Relaxed crystal structures

Ti3Mo2 (I4/mmm), relaxed in r2SCAN:
{"group": "I4/mmm", "cell": {"a": 3.222, "c": 15.614}, "sites": [["Ti", "2a", 0, 0, 0], ["Ti", "4e", 0, 0, 0.1896], ["Mo", "4e", 0, 0, 0.3976]]}

TiTa2 (I4/mmm), relaxed in BEEF-vdW:
{"group": "I4/mmm", "cell": {"a": 3.329, "c": 9.702}, "sites": [["Ta", "4e", 0, 0, 0.3308], ["Ti", "2a", 0, 0, 0]]}

TiMo2 (I4/mmm), relaxed in BEEF-vdW:
{"group": "I4/mmm", "cell": {"a": 3.15, "c": 9.618}, "sites": [["Mo", "4e", 0, 0, 0.3272], ["Ti", "2a", 0, 0, 0]]}

Ti2W (I4/mmm), relaxed in BEEF-vdW:
{"group": "I4/mmm", "cell": {"a": 3.234, "c": 9.554}, "sites": [["Ti", "4e", 0, 0, 0.3452], ["W", "2a", 0, 0, 0]]}

Ti2TaRe (I4/mmm), relaxed in r2SCAN:
{"group": "I4/mmm", "cell": {"a": 4.53, "c": 12.557}, "sites": [["Ti", "4c", 0, 0.5, 0], ["Ti", "4d", 0, 0.5, 0.25], ["Ta", "4e", 0, 0, 0.3836], ["Re", "4e", 0, 0, 0.129]]}

Ti2TaRe (I4/mmm), relaxed in BEEF-vdW:
{"group": "I4/mmm", "cell": {"a": 4.56, "c": 12.645}, "sites": [["Ti", "4c", 0, 0.5, 0], ["Ta", "4d", 0, 0.5, 0.25], ["Ti", "4e", 0, 0, 0.3857], ["Re", "4e", 0, 0, 0.129]]}

TiMo (I4/mmm), relaxed in BEEF-vdW:
{"group": "I4/mmm", "cell": {"a": 4.487, "c": 12.855}, "sites": [["Ti", "4c", 0, 0.5, 0], ["Mo", "4d", 0, 0.5, 0.25], ["Ti", "4e", 0, 0, 0.3703], ["Mo", "4e", 0, 0, 0.1313]]}

Ti2TaRe (I4/mmm), relaxed in r2SCAN:
{"group": "I4/mmm", "cell": {"a": 4.54, "c": 12.704}, "sites": [["Ti", "4c", 0, 0.5, 0], ["Ta", "4d", 0, 0.5, 0.25], ["Ti", "4e", 0, 0, 0.384], ["Re", "4e", 0, 0, 0.1299]]}
